Relaxed surfaces of ThRh2Ge2 (I4/mmm)

Miller indices refer to the conventional cell with roughly a = 4.2 Å, c = 10.4 Å. A slab's termination, or an adsorbate's site, needn't be the most stable one. Unless it was free, the lattice is the bulk crystal's, which may come from another functional.

A (103) slab (12 Ge, 12 Rh and 6 Th atoms), relaxed in r2SCAN:
30
Lattice="4.1756 0 0 -2.0878 8.137 0 0 0 30.2802" pbc="T T F"
Ge 0 7.39 8.099
Rh 2.088 1.677 8.357
Ge 0 2.854 8.41
Th 2.088 5.174 8.666
Rh 2.088 8.098 9.174
Rh 0 6.552 10.532
Ge 0 4.094 10.777
Th 2.088 1.727 11.019
Ge 2.088 7.413 11.516
Rh 2.088 4.924 11.802
Rh 0 3.363 13.161
Ge 0 0.934 13.447
Th 0 6.619 13.804
Ge 2.088 4.206 14.167
Rh 2.088 1.753 14.487
Rh 0 0.159 15.793
Ge 2.088 5.843 16.113
Th 0 3.43 16.476
Ge 2.088 0.978 16.833
Rh 0 6.686 17.119
Rh 2.088 5.125 18.478
Ge 2.088 2.636 18.764
Th 0 0.185 19.261
Ge 0 5.955 19.504
Rh 0 3.496 19.749
Rh 2.088 1.951 21.106
Th 2.088 4.875 21.614
Rh 0 0.235 21.923
Ge 0 7.194 21.871
Ge 0 2.659 22.182

A (001) slab (6 Ge, 6 Rh and 3 Th atoms), relaxed in r2SCAN with the first 5 atoms held:
15
Lattice="4.1756 0 0 0 4.1756 0 0 0 29.9324" pbc="T T F"
Th 2.088 2.088 13.004
Ge 0 0 14.275
Rh 2.088 0 15.601
Rh 0 2.088 15.601
Ge 2.088 2.088 16.928
Th 0 0 8.206
Ge 2.088 2.088 8.885
Rh 2.088 0 10.33
Rh 0 2.088 10.33
Ge 0 0 11.784
Th 0 0 18.124
Ge 2.088 2.088 19.495
Rh 2.088 0 20.727
Rh 0 2.088 20.727
Ge 0 0 21.97

A (104) slab (20 Ge, 20 Rh and 10 Th atoms), relaxed in r2SCAN with the first 15 atoms held:
50
Lattice="4.1756 0 0 0 19.6695 0 0 0 26.6947" pbc="T T F"
Rh 0 8.631 12.245
Th 2.088 13.549 12.245
Ge 0 15.992 12.221
Rh 0 18.466 12.245
Ge 0 11.105 12.269
Th 0 1.941 13.347
Ge 2.088 4.385 13.323
Rh 2.088 6.858 13.347
Rh 2.088 16.693 13.347
Ge 2.088 19.167 13.371
Ge 0 12.447 14.426
Rh 0 5.086 14.45
Ge 0 7.559 14.474
Th 2.088 10.003 14.45
Rh 0 14.92 14.45
Ge 0 3.499 7.685
Th 2.088 1.347 8.211
Rh 0 5.815 8.412
Ge 2.088 7.001 8.588
Rh 2.088 3.999 8.934
Ge 2.088 11.504 8.878
Th 0 9.242 9.146
Rh 2.088 13.838 9.555
Ge 0 14.983 9.702
Ge 0 19.426 9.912
Rh 0 2.255 10.023
Rh 0 12.072 10.045
Th 2.088 17.15 10.237
Rh 2.088 0.522 11.122
Th 0 5.531 11.061
Ge 2.088 7.909 11.094
Ge 2.088 3.042 11.202
Rh 2.088 10.374 11.182
Ge 2.088 0.918 15.528
Rh 2.088 13.171 15.527
Rh 2.088 3.371 15.558
Ge 2.088 15.625 15.591
Th 0 18.001 15.692
Th 2.088 6.349 16.453
Rh 0 1.576 16.566
Ge 0 4.025 16.743
Rh 0 11.469 16.656
Ge 0 8.519 17.005
Rh 2.088 9.699 17.116
Th 0 14.27 17.522
Rh 2.088 19.374 17.612
Ge 2.088 12.03 17.838
Ge 2.088 16.627 18.105
Rh 0 17.652 18.408
Ge 0 0.382 18.657

A (105) slab (24 Ge, 24 Rh and 12 Th atoms), relaxed in r2SCAN:
60
Lattice="4.1756 0 0 0 23.3197 0 0 0 26.7809" pbc="T T F"
Ge 2.088 2.496 7.869
Th 0 0.312 8.207
Ge 0 14.085 8.25
Rh 0 16.46 8.712
Rh 2.088 4.73 8.841
Ge 0 5.902 9.099
Ge 2.088 17.438 9.104
Rh 0 2.882 9.159
Rh 2.088 14.68 9.35
Ge 0 10.324 9.833
Ge 2.088 21.903 9.775
Th 2.088 8.009 9.864
Th 0 19.638 9.902
Rh 2.088 1.057 10.096
Rh 0 12.74 10.236
Rh 2.088 10.863 11.069
Rh 0 22.549 11.06
Ge 0 1.754 11.339
Ge 2.088 13.292 11.329
Th 0 15.868 11.393
Th 2.088 4.218 11.45
Ge 0 6.59 11.714
Ge 2.088 18.237 11.736
Rh 0 9.06 12.022
Rh 2.088 20.727 12.005
Rh 2.088 7.188 12.895
Rh 0 18.848 12.874
Ge 2.088 9.648 13.187
Ge 0 21.306 13.239
Th 2.088 0.423 13.301
Th 0 12.127 13.48
Ge 2.088 14.563 13.542
Ge 0 2.901 13.594
Rh 0 5.361 13.886
Rh 2.088 17.021 13.907
Rh 2.088 3.489 14.759
Rh 0 15.142 14.776
Ge 0 17.632 15.045
Ge 2.088 5.959 15.067
Th 0 8.331 15.331
Ge 2.088 10.795 15.442
Th 2.088 20.001 15.387
Ge 0 22.577 15.452
Rh 0 1.686 15.712
Rh 2.088 13.32 15.721
Rh 2.088 23.129 16.545
Rh 0 11.493 16.685
Ge 2.088 2.225 16.947
Th 0 4.541 16.917
Th 2.088 16.231 16.879
Ge 0 13.966 17.006
Rh 0 21.189 17.431
Rh 2.088 9.667 17.622
Ge 2.088 6.647 17.682
Ge 0 18.431 17.677
Rh 0 7.82 17.94
Rh 2.088 19.409 18.069
Ge 2.088 21.784 18.531
Th 2.088 12.238 18.574
Ge 0 10.054 18.911
